Relaxed structures: P63/mmc YCuO2(11-20) on Pm-3m BaSnO3(100)

1 cell of YCuO2(11-20) on 4 of BaSnO3(100), with [1-100] along [011]; the film is strained by +2.8% and −4.3% in the plane and +0.2% along its normal. The learned potential PET-MAD placed the film on the substrate, for up to three pairs of terminations. DFT then relaxed up to 6 Å on each side of the interface, with the rest of the substrate held and the rest of the film rigid, and the same atoms of each slab alone.

The interface (20 Ba, 22 Cu, 104 O, 20 Sn and 22 Y atoms), relaxed in r2SCAN+rVV10:
188
Lattice="4.1233 4.1233 0 -8.2465 8.2465 0 0 0 51.2" pbc="T T F"
O 2.059 2.06 6.582
O -2.065 6.183 6.582
O 2.059 6.183 6.582
O -2.065 10.307 6.582
Ba -4.122 4.122 6.707
Ba 0.001 4.122 6.707
Ba -8.245 8.245 6.707
Ba -4.122 8.245 6.707
O 0 2.06 8.643
Sn 2.06 2.059 8.621
O -2.061 4.122 8.643
O 2.062 4.122 8.643
O -4.123 6.183 8.643
Sn -2.063 6.183 8.621
O 0 6.183 8.643
Sn 2.061 6.183 8.621
O -6.184 8.245 8.643
O -2.061 8.245 8.643
O -4.123 10.306 8.643
Sn -2.063 10.306 8.621
O -2.063 2.062 10.692
O 2.061 2.062 10.692
Ba -0.003 4.12 10.721
Ba 4.121 4.12 10.721
O -6.186 6.185 10.692
O -2.063 6.185 10.692
Ba -4.126 8.244 10.721
Ba -0.002 8.244 10.721
Sn -2.062 2.062 12.755
O 0 2.062 12.755
Sn 2.062 2.062 12.755
O -2.062 4.123 12.755
O 2.062 4.123 12.755
Sn -6.185 6.185 12.755
O -4.123 6.185 12.755
Sn -2.062 6.185 12.755
O 0 6.185 12.755
O -6.185 8.246 12.755
O -2.062 8.246 12.755
O -4.123 10.308 12.755
Ba 0 0 14.817
O -2.062 2.062 14.817
O 2.062 2.062 14.817
Ba -4.123 4.123 14.817
Ba 0 4.123 14.817
O -6.185 6.185 14.817
O -2.062 6.185 14.817
Ba -4.123 8.246 14.817
Sn -2.062 2.062 16.879
O 0 2.062 16.879
Sn 2.062 2.062 16.879
O -2.062 4.123 16.879
O 2.062 4.123 16.879
Sn -6.185 6.185 16.879
O -4.123 6.185 16.879
Sn -2.062 6.185 16.879
O 0 6.185 16.879
O -6.185 8.246 16.879
O -2.062 8.246 16.879
O -4.123 10.308 16.879
Ba 0 0 18.94
O -2.062 2.062 18.94
O 2.062 2.062 18.94
Ba -4.123 4.123 18.94
Ba 0 4.123 18.94
O -6.185 6.185 18.94
O -2.062 6.185 18.94
Ba -4.123 8.246 18.94
Sn -2.063 2.062 21.011
O 0.003 2.051 21.034
Sn 2.064 2.076 20.996
O -2.048 4.119 20.967
O 2.055 4.134 20.977
Sn -6.185 6.187 21.011
O -4.133 6.193 20.977
Sn -2.075 6.184 20.995
O -0.014 6.206 21.009
O -2.049 8.244 21.034
O -6.205 8.261 21.009
O -4.118 10.295 20.967
Ba -4.096 4.095 23.037
Ba -0.021 4.15 23.043
Ba -8.217 8.22 23.037
Ba -4.148 8.27 23.043
O -2.182 6.06 23.058
O 1.981 6.188 23.089
O -6.186 6.266 23.089
O -6.057 10.43 23.058
O -0.037 1.99 24.696
O -1.987 8.286 24.699
O 0.012 6.097 24.997
O -6.096 8.236 24.994
Sn 1.951 2.074 25.081
Sn -2.072 6.298 25.08
Sn -2.037 2.076 25.189
Sn -2.073 10.287 25.189
O -1.945 4.234 25.323
O -4.231 10.194 25.324
O 1.713 4.095 25.464
O -4.092 6.537 25.464
Y -0.242 4.431 27.019
Y -4.423 8.494 27.02
O -1.205 2.256 27.092
O -2.25 9.459 27.093
Cu 0.321 1.22 27.355
Cu -1.214 7.933 27.356
O -0.158 6.527 27.622
O -6.519 8.412 27.621
Cu 2.409 3.014 28.838
O 1.123 4.313 28.82
O -1.744 4.515 28.828
Cu -3.007 5.845 28.837
O -4.306 7.131 28.823
O -4.508 9.997 28.83
Y 1.58 6.587 28.91
Y -6.58 6.673 28.911
O -0.984 2.277 30.608
Y -0.315 4.418 30.61
Y -4.41 8.568 30.612
O -2.269 9.238 30.608
Cu 0.346 1.029 30.669
O 0.25 6.593 30.736
Cu -1.02 7.908 30.669
O -6.585 8.006 30.735
Y -2.358 2.363 32.401
Cu 2.44 3.04 32.4
O 1.137 4.32 32.402
O -1.733 4.532 32.402
Cu -3.032 5.815 32.401
Y -6.48 6.489 32.401
O -4.325 7.106 32.401
O -4.512 9.999 32.401
Cu 0.378 0.979 34.164
O -0.924 2.258 34.165
Y -0.296 4.425 34.165
O 0.329 6.593 34.166
O -6.574 7.937 34.165
Cu -0.97 7.877 34.165
Y -4.418 8.551 34.165
O -2.263 9.167 34.165
Y -2.358 2.363 35.929
Cu 2.44 3.04 35.928
O 1.137 4.32 35.929
O -1.733 4.532 35.93
Cu -3.032 5.815 35.928
Y -6.48 6.489 35.928
O -4.325 7.106 35.928
O -4.512 9.999 35.929
Cu 0.378 0.979 37.691
O -0.924 2.258 37.693
Y -0.296 4.425 37.692
O 0.329 6.593 37.693
O -6.574 7.937 37.692
Cu -0.97 7.877 37.692
Y -4.418 8.551 37.692
O -2.263 9.167 37.692
Y -2.358 2.363 39.456
Cu 2.44 3.04 39.455
O 1.137 4.32 39.456
O -1.733 4.532 39.457
Cu -3.032 5.815 39.456
Y -6.48 6.489 39.455
O -4.325 7.106 39.456
O -4.512 9.999 39.456
Cu 0.386 0.987 41.227
O -0.924 2.271 41.213
Y -0.297 4.426 41.19
O 0.328 6.582 41.213
O -6.574 7.927 41.212
Cu -0.975 7.873 41.229
Y -4.419 8.551 41.187
O -2.265 9.177 41.212
Cu 2.387 2.987 42.957
O 1.125 4.308 42.997
O -1.721 4.543 42.999
Cu -2.98 5.867 42.955
Y -6.482 6.488 43.049
O -4.303 7.128 42.993
O -4.537 9.973 42.996
Y -2.357 2.363 43.05
Cu 0.478 1.08 44.488
Cu -1.063 7.786 44.487
O -0.803 2.34 44.62
Y -0.296 4.425 44.617
O 0.203 6.512 44.612
O -6.505 8.048 44.613
Y -4.417 8.547 44.615
O -2.333 9.057 44.62

The strained slab of P63/mmc YCuO2(11-20) alone (22 Cu, 44 O and 22 Y atoms), relaxed in r2SCAN+rVV10:
88
Lattice="4.1233 4.1233 0 -8.2465 8.2465 0 0 0 30.72" pbc="T T F"
O -0.837 2.386 6.678
Y -0.336 4.47 6.677
O 0.162 6.555 6.679
O -6.544 8.094 6.681
Y -4.46 8.599 6.679
O -2.375 9.095 6.678
Cu 0.454 1.138 6.768
Cu -1.125 7.807 6.768
Y -2.398 2.409 8.239
Y -6.518 6.532 8.241
Cu 2.333 3.019 8.323
O 1.088 4.354 8.294
O -1.763 4.588 8.292
Cu -3.007 5.925 8.322
O -4.341 7.173 8.295
O -4.575 10.022 8.296
Cu 0.352 1.037 10.052
O -0.962 2.315 10.075
Y -0.339 4.473 10.097
O 0.288 6.628 10.075
Cu -1.023 7.908 10.053
O -6.615 7.972 10.075
Y -4.46 8.598 10.1
O -2.303 9.219 10.076
Y -2.398 2.409 11.833
Cu 2.399 3.086 11.832
O 1.097 4.365 11.834
O -1.774 4.577 11.834
Cu -3.073 5.861 11.833
Y -6.52 6.535 11.833
O -4.366 7.151 11.833
O -4.553 10.044 11.833
Cu 0.338 1.024 13.596
O -0.965 2.304 13.597
Y -0.337 4.47 13.597
O 0.288 6.639 13.598
Cu -1.011 7.922 13.597
O -6.614 7.983 13.597
Y -4.459 8.596 13.597
O -2.304 9.212 13.597
Y -2.398 2.409 15.36
Cu 2.399 3.086 15.36
O 1.097 4.365 15.361
O -1.774 4.577 15.362
Cu -3.073 5.861 15.36
Y -6.52 6.535 15.36
O -4.366 7.151 15.36
O -4.553 10.044 15.36
Cu 0.338 1.024 17.123
O -0.965 2.304 17.124
Y -0.337 4.47 17.124
O 0.288 6.639 17.125
Cu -1.011 7.922 17.124
O -6.614 7.983 17.124
Y -4.459 8.596 17.124
O -2.304 9.212 17.124
Y -2.398 2.409 18.888
Cu 2.399 3.086 18.887
O 1.097 4.365 18.888
O -1.774 4.577 18.889
Cu -3.073 5.861 18.887
Y -6.52 6.535 18.887
O -4.366 7.151 18.888
O -4.553 10.044 18.888
O -0.965 2.316 20.645
Y -0.338 4.471 20.622
O 0.288 6.628 20.645
O -6.615 7.972 20.643
Y -4.46 8.597 20.619
O -2.305 9.222 20.644
Cu 0.345 1.032 20.659
Cu -1.015 7.918 20.661
Cu 2.346 3.032 22.389
O 1.085 4.353 22.429
O -1.762 4.589 22.431
Cu -3.021 5.912 22.387
O -4.344 7.173 22.425
O -4.577 10.018 22.428
Y -2.398 2.408 22.482
Y -6.522 6.534 22.481
Cu 0.438 1.125 23.92
Cu -1.104 7.832 23.919
Y -0.336 4.47 24.049
O 0.163 6.557 24.044
O -6.545 8.094 24.045
Y -4.458 8.593 24.047
O -0.843 2.385 24.052
O -2.374 9.103 24.052

The interface (20 Ba, 22 Cu, 104 O, 20 Sn and 22 Y atoms), relaxed in r2SCAN+rVV10:
188
Lattice="4.1233 4.1233 0 -8.2465 8.2465 0 0 0 51.84" pbc="T T F"
O -0.001 2.059 6.805
Sn 2.06 2.06 6.824
O -2.059 4.122 6.805
O 2.064 4.122 6.805
O -4.124 6.182 6.805
Sn -2.063 6.184 6.824
O -0.001 6.182 6.805
Sn 2.06 6.184 6.824
O -6.182 8.245 6.805
O -2.059 8.245 6.805
O -4.124 10.306 6.805
Sn -2.063 10.307 6.824
O 2.062 2.061 8.85
Ba -0.002 4.12 8.796
O -2.062 6.184 8.85
O 2.062 6.184 8.85
Ba -4.125 8.243 8.796
Ba -0.002 8.243 8.796
O -2.062 10.307 8.85
Ba -4.125 12.366 8.796
O 0.001 2.061 10.906
O -2.059 4.122 10.906
O 2.064 4.122 10.906
O -4.122 6.184 10.906
Sn -2.061 6.183 10.912
O 0.001 6.184 10.906
Sn 2.062 6.183 10.912
O -6.183 8.245 10.906
O -2.059 8.245 10.906
Sn -6.184 10.306 10.912
O -4.123 10.308 10.906
Sn -2.061 10.306 10.912
Ba 0 0 12.966
O -2.062 2.062 12.966
O 2.062 2.062 12.966
Ba -4.123 4.123 12.966
Ba 0 4.123 12.966
O -6.185 6.185 12.966
O -2.062 6.185 12.966
Ba -4.123 8.246 12.966
Sn -2.062 2.062 15.028
O 0 2.062 15.028
Sn 2.062 2.062 15.028
O -2.062 4.123 15.028
O 2.062 4.123 15.028
Sn -6.185 6.185 15.028
O -4.123 6.185 15.028
Sn -2.062 6.185 15.028
O 0 6.185 15.028
O -6.185 8.246 15.028
O -2.062 8.246 15.028
O -4.123 10.308 15.028
Ba 0 0 17.09
O -2.062 2.062 17.09
O 2.062 2.062 17.09
Ba -4.123 4.123 17.09
Ba 0 4.123 17.09
O -6.185 6.185 17.09
O -2.062 6.185 17.09
Ba -4.123 8.246 17.09
Sn -2.062 2.062 19.151
O 0 2.062 19.151
Sn 2.062 2.062 19.151
O -2.062 4.123 19.151
O 2.062 4.123 19.151
Sn -6.185 6.185 19.151
O -4.123 6.185 19.151
Sn -2.062 6.185 19.151
O 0 6.185 19.151
O -6.185 8.246 19.151
O -2.062 8.246 19.151
O -4.123 10.308 19.151
O -2.061 2.06 21.198
O 2.061 2.062 21.223
Ba -4.121 4.125 21.183
Ba -0.001 4.122 21.201
Ba 4.119 4.119 21.182
O -2.065 6.183 21.223
Ba -4.124 8.245 21.201
O -2.062 10.306 21.198
O 0.025 6.187 23.246
O -6.191 8.217 23.248
O -0.028 2.056 23.252
O -2.085 4.111 23.278
O 2.083 4.131 23.279
O -4.136 6.16 23.28
Sn -2.052 6.193 23.288
Sn 2.06 6.183 23.265
O -2.06 8.271 23.251
Sn -6.196 10.295 23.288
O -4.115 10.327 23.277
Sn -2.064 10.306 23.265
Ba 4.103 4.104 25.15
Ba -4.108 4.14 25.15
Ba 0 4.119 25.299
O -1.988 6.253 25.285
Ba -4.126 8.237 25.299
O -6.257 10.231 25.285
O 2.056 6.184 25.396
O -2.069 10.308 25.397
O 1.52 4.051 27.647
Y 2.056 6.176 27.624
Y -2.069 10.295 27.626
O -1.473 4.164 27.658
Cu -2.692 5.516 27.735
O -4.068 6.708 27.651
O -4.18 9.701 27.656
Cu -5.534 10.92 27.724
O -0.616 1.915 29.29
Y 0.027 4.084 29.28
O 0.626 6.271 29.306
O -6.291 7.6 29.309
Cu -0.657 7.554 29.3
Y -4.106 8.204 29.281
O -1.935 8.843 29.292
Cu -7.575 8.882 29.299
O 1.46 3.995 31.092
O -1.422 4.182 31.088
Cu -2.724 5.468 31.062
Y 2.074 6.153 31.088
O -4.015 6.766 31.091
O -4.201 9.651 31.089
Y -2.048 10.274 31.091
Cu -5.488 10.952 31.066
O -0.613 1.919 32.84
Y 0.016 4.086 32.84
O 0.64 6.254 32.841
Cu -0.659 7.538 32.84
O -6.262 7.598 32.84
Y -4.106 8.212 32.84
O -1.952 8.828 32.84
Cu -7.557 8.886 32.839
O 1.449 3.981 34.604
O -1.422 4.192 34.605
Cu -2.72 5.476 34.603
Y 2.077 6.147 34.603
O -4.013 6.766 34.603
O -4.2 9.66 34.603
Y -2.045 10.273 34.603
Cu -5.495 10.948 34.602
O -0.613 1.919 36.367
Y 0.016 4.086 36.367
O 0.64 6.254 36.368
Cu -0.659 7.538 36.367
O -6.262 7.598 36.367
Y -4.106 8.212 36.367
O -1.952 8.828 36.367
Cu -7.557 8.886 36.366
O 1.449 3.981 38.131
O -1.422 4.192 38.132
Cu -2.72 5.476 38.13
Y 2.077 6.147 38.131
O -4.013 6.766 38.131
O -4.2 9.66 38.131
Y -2.045 10.273 38.13
Cu -5.495 10.948 38.13
O -0.613 1.919 39.895
Y 0.016 4.086 39.894
O 0.64 6.254 39.895
Cu -0.659 7.538 39.894
O -6.262 7.598 39.894
Y -4.106 8.212 39.894
O -1.952 8.828 39.894
Cu -7.557 8.886 39.893
Y 2.076 6.149 41.628
O -4.201 9.649 41.65
Y -2.046 10.274 41.625
O 1.449 3.993 41.652
O -1.421 4.181 41.651
Cu -2.724 5.472 41.667
O -4.015 6.776 41.651
Cu -5.487 10.956 41.666
O -0.625 1.907 43.435
O 0.652 6.266 43.438
O -6.287 7.572 43.435
Cu -0.607 7.589 43.394
Cu -7.61 8.833 43.395
O -1.93 8.85 43.431
Y 0.016 4.085 43.489
Y -4.109 8.211 43.487
Cu -2.813 5.385 44.926
Cu -5.395 11.049 44.926
O -1.547 4.111 45.051
O 1.57 4.062 45.059
Y 2.077 6.147 45.055
O -4.083 6.657 45.058
O -4.131 9.771 45.051
Y -2.044 10.27 45.053
